Relaxed structures: amorphous Al67B17Si16 oxide

A learned potential made each cell by melting and quenching, and DFT then relaxed it at 0 K.

A cell of the glass, with its volume free (Al27B7O63Si6), relaxed in r2SCAN+rVV10:
103
Lattice="10.62 0 0 0 10.62 0 0 0 10.62" pbc="T T T"
O 5.22 4.122 0.133
O 3.305 2.172 0.253
Al 1.484 2.816 0.375
O 10.27 2.838 0.419
O 0.742 7.098 0.429
O 2.976 7.91 0.393
Si 5.215 5.661 0.474
O 6.748 6.159 0.623
Al 8.809 3.741 0.789
O 9.485 5.366 0.845
B 1.686 8.041 0.841
O 8.32 7.971 0.816
O 5.857 0.243 0.957
B 7.136 7.411 1.057
O 1.759 4.511 1.186
O 9.939 10.585 1.228
Al 0.441 5.644 1.45
Al 4.398 1.764 1.637
O 6.131 8.076 1.748
O 1.52 9.05 1.703
Al 10.027 1.639 1.799
O 1.164 1.729 1.831
O 4.321 5.854 1.869
O 8.466 2.51 2.087
O 3.506 0.43 2.342
Al 3.109 4.582 2.325
Al 6.056 9.757 2.331
Al 0.271 9.958 2.639
O 3.334 2.918 2.742
O 5.696 2.143 2.798
O 0.371 6.432 2.971
Al 4.769 7.38 3.035
Al 3.002 9.453 2.996
Al 2.236 1.397 3.147
Al 7.326 1.642 3.093
O 4.754 9.179 3.345
O 7.399 10.461 3.264
O 6.542 4.469 3.427
O 2.957 7.632 3.355
O 9.848 8.816 3.433
O 8.194 6.166 3.533
O 9.925 0.794 3.606
B 6.901 5.758 3.705
O 1.658 10.343 3.784
O 2.469 5.048 3.93
Al 9.539 7.14 3.983
Al 1.728 6.648 4.148
O 5.879 6.624 4.103
Al 8.755 9.895 4.335
Al 5.709 3.279 4.388
O 1.399 2.255 4.484
O 7.037 2.045 4.835
Al 2.44 3.561 4.873
Al 10.498 1.583 5.187
O 4.092 3.097 5.209
O 8.413 8.313 5.228
O 0.196 6.764 5.257
O 9.646 3.09 5.561
O 8.856 0.41 5.774
O 5.97 4.215 6.004
O 2.309 7.087 5.969
Si 7.522 1.28 6.199
B 7.689 7.869 6.29
O 7.388 6.524 6.369
B 0.954 6.916 6.379
O 2.229 4.074 6.6
Al 4.152 4.073 6.732
O 6.303 0.408 6.78
B 9.134 3.162 6.793
Si 6.249 5.533 6.864
O 4.678 8.827 6.869
O 0.658 1.67 6.95
O 4.627 5.958 7.007
Al 3.654 7.471 7.071
O 8.034 2.447 7.233
O 7.263 8.69 7.281
O 1.198 9.658 7.4
Si 5.934 9.593 7.509
O 0.536 6.892 7.623
Al 0.958 3.375 7.668
O 9.792 3.946 7.775
Si 1.323 0.529 8.009
O 2.87 0.938 8.217
O 4.507 3.409 8.286
O 6.769 4.895 8.272
Al 0.911 8.337 8.47
O 2.785 7.703 8.676
Al 8.499 4.826 8.823
O 8.995 6.396 9.034
Al 3.432 2.296 9.137
O 5.752 9.814 9.105
O 1.762 3.207 9.205
O 0.414 0.649 9.343
Al 6.095 3.477 9.343
O 5.846 1.755 9.542
O 10.253 8.738 9.617
O 8.06 0.221 9.892
O 4.512 6.546 9.883
B 3.439 7.37 9.852
Si 6.468 0.356 10.028
O 7.835 3.656 9.986
Al 9.728 10.377 10.112
Al 9.522 7.218 10.408

A cell of the glass, with its volume free (Al26B6O62Si7), relaxed in r2SCAN+rVV10:
101
Lattice="10.4679 0 0 0 10.4679 0 0 0 10.4679" pbc="T T T"
O 6.188 1.895 0.023
Si 1.407 3.358 0.187
O 4.657 9.02 0.266
Al 7.651 0.972 0.436
Al 2.683 6.357 0.493
O 0.961 9.195 0.545
O 4.728 3.667 0.61
O 7.234 4.896 0.553
O 2.447 4.578 0.74
Al 6.646 3.339 1.048
O 6.92 9.99 1.107
O 8.226 2.401 1.368
O 0.803 2.607 1.442
B 3.827 4.397 1.428
O 4.144 5.832 1.546
Al 5.157 10.177 1.543
O 4.122 1.185 1.56
O 10.002 5.693 1.693
Al 8.317 6.453 1.72
O 2.25 7.525 1.748
B 1.304 8.565 1.67
O 6.647 7.142 1.883
Al 9.782 2.155 2.193
O 8.842 8.128 2.358
Al 7.196 8.774 2.371
O 9.735 0.53 2.62
Al 5.061 6.866 2.645
O 3.646 3.665 2.707
O 5.135 8.811 2.767
O 6.221 3.43 2.874
Al 4.775 2.214 3.015
O 0.838 8.688 2.969
O 5.862 0.753 3.097
O 8.121 5.263 3.097
Al 9.653 9.453 3.347
Al 10.018 5.192 3.426
O 1.44 5.415 3.497
Al 1.816 7.198 3.601
O 9.989 3.336 3.667
O 7.611 9.819 3.771
B 6.925 0.507 3.946
Si 6.836 4.649 3.863
Al 2.538 4.119 3.973
O 5.583 5.733 3.98
O 3.615 7.227 3.97
O 1.931 2.388 4.416
Al 4.39 8.878 4.36
O 9.814 6.418 4.683
O 3.035 9.876 4.827
O 4.488 1.964 4.861
O 7.13 1.432 4.956
Si 0.375 2.758 4.96
O 9.868 9.595 5.118
O 7.327 4.258 5.315
O 1.249 7.652 5.33
O 3.347 4.714 5.43
Al 4.407 6.238 5.434
O 5.587 8.221 5.384
Al 2.963 1.166 5.549
O 10.259 1.431 5.558
B 10.445 7.104 5.63
B 9.676 0.219 5.859
Si 5.841 1.781 5.918
O 0.69 3.985 5.938
Al 2.324 8.743 6.368
O 5.53 0.382 6.625
O 3.454 7.319 6.57
O 5.677 5.999 6.737
Al 2.271 4.033 6.755
Al 6.651 4.515 6.902
O 10.003 7.257 6.934
Al 6.184 7.721 6.914
O 2.575 2.285 6.983
O 5.85 2.965 6.982
O 9.025 0.212 7.073
O 2.89 10.359 7.106
O 7.789 8.014 7.429
B 9.092 8 7.608
Al 4.544 10.262 7.856
O 1.793 8.27 8.05
O 2.402 5.068 8.069
Al 2.698 6.723 8.068
O 5.188 8.654 8.191
O 7.539 4.897 8.341
Al 2.333 1.237 8.446
Si 9.663 0.081 8.54
O 0.755 0.46 8.653
O 9.686 8.823 8.69
O 4.023 0.823 9.122
Al 0.805 8.414 9.47
O 6.25 6.907 9.605
O 3.672 6.953 9.567
O 8.743 0.666 9.653
Si 7.392 5.759 9.66
Si 5.008 7.913 9.67
O 2.471 2.434 9.834
O 0.242 4.085 9.825
O 1.127 6.717 9.992
O 8.769 6.54 10.127
Al 4.318 2.014 10.422
Al 10.275 5.635 10.428

A cell of the glass, with its volume free (Al27B7O63Si6), relaxed in r2SCAN+rVV10:
103
Lattice="10.4824 0 0 0 10.4824 0 0 0 10.4824" pbc="T T T"
O 9.143 5.019 0.019
O 7.123 6.863 0.038
O 4.934 8.927 0.274
Al 5.038 0.235 0.368
O 6.13 2.532 0.534
O 4.654 6.495 0.596
O 2.15 8.138 0.628
Al 10.454 2.27 0.693
Al 7.655 1.6 1.097
Al 7.955 5.805 1.168
O 2.905 2.957 1.409
O 0.309 6.159 1.421
Al 3.599 8.68 1.412
O 1.158 0.991 1.51
Al 9.917 7.715 1.48
O 6.442 0.292 1.565
O 9.266 0.88 1.565
O 3.741 0.01 1.664
O 0.071 3.54 1.869
O 6.616 5.043 1.88
Al 2.781 1.371 2.17
Al 5.958 3.404 2.19
B 3.089 4.111 2.166
O 0.088 9.064 2.231
Si 0.012 0.148 2.337
Al 5.078 6.152 2.304
O 4.392 4.482 2.388
O 8.485 7.029 2.368
Si 0.526 4.903 2.54
O 7.588 2.624 2.599
O 2.147 4.885 2.732
O 4.113 7.705 2.79
O 5.012 2.081 3.149
Al 5.89 0.26 3.317
B 8.066 2.109 3.814
O 0.245 0.436 3.938
O 2.484 1.329 3.914
O 10.27 5.152 3.938
O 5.929 6.588 3.887
Al 7.729 7.574 3.903
O 6.625 8.997 3.896
O 7.435 0.887 4.179
O 4.474 9.986 4.244
Al 4.939 8.25 4.319
B 1.459 0.636 4.523
O 9.069 2.586 4.51
O 6.187 3.843 4.488
Si 4.873 2.888 4.664
O 8.973 8.645 4.655
O 3.6 3.801 5.022
Al 9.932 3.911 5.19
Al 6.312 5.416 5.212
Al 7.879 10 5.284
O 7.737 6.504 5.41
Al 3.702 0.445 5.505
O 4.921 1.652 5.636
O 1.897 0.066 5.694
O 4.282 7.841 5.938
Al 10.074 8.601 6.03
O 0.94 3.74 6.078
B 8.79 6.014 6.193
O 8.831 4.699 6.308
Al 2.615 4.102 6.404
O 9.402 10.224 6.432
O 5.264 5.492 6.575
O 6.749 9.827 6.558
O 9.711 6.921 6.696
O 1.178 8.287 6.728
O 2.638 5.901 6.947
Si 4.176 6.608 6.959
O 3.619 0.244 7.332
O 9.822 2.24 7.52
Al 0.918 6.609 7.54
Al 1.971 9.767 7.519
Si 9.726 0.673 7.819
O 2.521 3.214 7.939
O 5.426 2.374 8
Al 0.659 3.293 7.972
Al 7.061 10.016 8.216
O 0.664 0.114 8.301
O 0.344 5.045 8.347
Si 4.515 1.123 8.386
O 4.438 6.82 8.617
O 8.475 0.334 8.794
O 2.626 8.895 8.901
O 7.09 8.413 8.992
O 5.668 0.159 9.114
O 7.358 4.177 9.216
O 1.013 7.179 9.281
Al 5.88 3.296 9.395
O 4.378 4.081 9.708
O 3.706 1.427 9.803
O 0.936 2.737 9.782
Al 2.752 3.121 9.811
B 1.93 8.155 9.767
Al 3.732 5.65 9.889
Al 5.565 7.576 9.881
B 7.931 7.845 9.941
B 8.425 3.908 9.958
Al 0.516 5.551 10.078
O 2.19 4.976 10.275
O 9.16 8.08 10.395
O 8.758 2.658 10.475

A cell of the glass, with its volume free (Al25B7O60Si6), relaxed in r2SCAN+rVV10:
98
Lattice="10.4832 0 0 0 10.4832 0 0 0 10.4832" pbc="T T T"
O 3.413 6.238 0.042
O 7.289 4.024 0.081
Al 6.126 9.951 0.342
O 9.246 5.779 0.399
O 4.964 2.78 0.453
O 2.99 9.108 0.636
O 7.003 0.843 0.735
Al 2.58 4.756 0.66
O 6.503 6.779 0.8
Al 2.209 7.308 0.775
Al 7.628 5.408 1.033
O 1.265 5.79 1.153
O 0.555 9.685 1.536
O 5.371 9.065 1.692
Si 4.718 3.235 2.034
O 3.348 4.099 2.017
Al 10.118 5.615 1.978
O 8.111 8.663 2.105
Al 6.606 7.901 2.185
B 1.182 0.233 2.307
O 0.567 1.43 2.304
O 2.607 7.688 2.505
Al 9.729 8.742 2.495
Al 3.697 9.125 2.452
O 10.467 4.004 2.602
O 5.974 4.119 2.613
O 8.261 5.509 2.653
O 2.432 0.086 2.895
O 10.468 7.191 2.874
O 4.383 1.987 3.017
Si 0.206 2.643 3.333
O 6.048 6.831 3.514
Al 6.892 5.156 3.71
Al 1.508 7.284 3.827
O 10.04 9.676 3.919
Al 3.037 1.538 3.976
O 4.434 8.878 4.045
O 9.424 2.127 4.205
O 1.601 2.749 4.294
Si 4.928 7.458 4.555
O 1.542 5.875 4.811
O 3.905 6.371 5.016
O 7.94 8.373 5.065
O 1.736 8.453 5.159
Si 9.092 9.532 5.174
B 8.693 1.717 5.253
O 8.296 0.423 5.441
Al 1.309 4.25 5.375
O 7.296 4.959 5.351
O 3.34 1.059 5.583
O 10.19 4.247 5.834
O 5.813 7.733 5.952
B 7.105 8.216 6.114
O 8.225 2.513 6.279
Al 8.577 4.291 6.273
Al 2.65 6.343 6.274
O 5.852 1.193 6.43
O 9.941 9.163 6.505
Si 1.093 8.91 6.558
Si 4.37 0.763 6.772
O 2.305 4.639 6.837
O 4.36 9.734 7.309
O 1.607 10.194 7.336
Al 7.183 1.573 7.397
O 1.268 7.474 7.392
O 7.251 8.571 7.398
O 3.762 6.941 7.563
Al 5.075 8.22 7.585
O 3.737 1.764 8.041
O 8.442 4.577 8.014
O 0.921 2.501 8.068
Al 1.99 1.186 8.168
O 8.152 0.367 8.297
Al 1.449 4.125 8.314
B 0.578 7.145 8.642
O 9.617 7.527 8.606
Al 8.52 8.996 8.607
O 6.513 2.588 8.707
O 5.092 4.65 8.752
O 0.519 5.646 8.785
Al 6.865 4.487 8.873
Al 4.283 6.179 9.048
Al 9.156 5.855 9.111
O 7.339 6.302 9.174
O 5.376 7.569 9.235
B 9.076 0.787 9.297
Al 4.398 3.02 9.268
O 9.863 10.106 9.51
O 2.706 3.837 9.61
O 2.197 0.309 9.788
O 1.164 7.903 9.831
O 9.013 1.947 9.901
B 6.657 7.353 9.904
O 7.27 8.716 9.951
O 4.632 10.455 9.985
Al 0.904 9.615 10.245
B 3.388 10.128 10.252
Al 7.288 2.283 10.392

A cell of the glass, with its volume free (Al25B7O60Si6), relaxed in r2SCAN+rVV10:
98
Lattice="10.4394 0 0 0 10.4394 0 0 0 10.4394" pbc="T T T"
Al 0.86 6.266 0.231
Al 0.635 9.356 0.205
O 9.327 9.489 0.244
Al 3.634 1.772 0.299
O 7.349 6.292 0.328
Al 8.531 7.856 0.364
O 7.012 1.361 0.46
Al 5.247 9.402 0.485
O 4.952 7.67 0.731
O 2.044 2.388 0.758
O 7.874 3.839 1.116
O 2.382 6.731 1.15
O 9.893 6.974 1.157
Al 4.102 6.121 1.355
O 0.641 4.896 1.517
O 4.666 2.329 1.615
Si 7.407 5.266 1.587
O 1.533 9.609 1.61
O 10.208 2.009 1.757
Al 1.892 3.744 1.928
O 7.718 8.249 1.901
Al 6.125 1.437 1.963
O 3.476 4.532 1.967
O 5.851 10.104 2.157
O 5.882 5.286 2.36
B 2.347 7.027 2.486
Al 10.181 5.998 2.703
B 9.584 2.181 2.826
Al 4.84 3.691 2.809
O 8.181 5.83 2.946
Si 6.931 9.095 2.935
O 3.623 7.038 3.019
O 1.198 7.28 3.175
Al 1.222 9.123 3.199
O 6.349 2.526 3.36
O 1.6 3.364 3.62
O 5.982 7.996 3.743
O 10.085 9.46 3.677
Al 6.6 6.292 3.837
O 8.914 2.306 3.896
O 7.807 9.988 3.938
O 2.82 9.379 4.03
O 10.418 5.099 4.191
Al 4.208 8.137 4.342
O 4.223 3.824 4.435
B 9.131 9.901 4.492
B 3.371 0.073 4.627
B 0.926 4.241 4.595
O 2.775 1.223 4.764
Al 7.366 2.423 4.826
O 4.713 10.174 4.982
Al 2.777 2.951 5.097
O 5.851 5.805 5.235
O 9.374 10.286 5.746
O 1.499 3.984 5.799
O 6.897 1.034 5.851
Al 5.089 4.374 5.94
O 3.906 7.666 5.902
O 6.75 3.609 6.045
Si 5.728 10.407 6.271
O 3.96 2.867 6.569
O 8.825 2.499 6.695
O 6.464 9.063 6.66
Al 8.475 0.795 6.835
O 8.623 5.213 7.135
Si 7.951 3.774 7.236
Al 4.456 6.956 7.319
O 0.527 7.101 7.288
O 4.929 0.623 7.537
O 4.482 5.149 7.462
O 1.733 9.432 7.73
Si 3.867 1.822 7.772
O 2.379 1.236 7.857
Al 9.551 6.378 8.02
Si 1.64 7.852 8.162
Al 7.176 8.666 8.246
O 8.064 10.343 8.249
O 5.883 7.328 8.347
B 1.73 0.166 8.38
O 3.106 7.262 8.392
O 7.302 3.485 8.696
O 8.54 7.598 8.861
O 0.6 3.125 9.044
Al 3.793 4.57 8.991
O 4.048 2.723 9.177
B 0.881 4.395 9.171
O 10.34 5.407 9.331
O 2.131 4.924 9.484
O 1.062 0.339 9.597
O 1.014 7.888 9.719
O 9.183 1.667 9.897
Al 5.833 6.715 9.943
Al 8.143 0.17 10.006
O 6.778 9.217 10.002
Al 7.868 2.789 10.169
O 4.757 5.357 10.235
Al 0.454 1.943 10.334
O 4.117 0.153 10.438
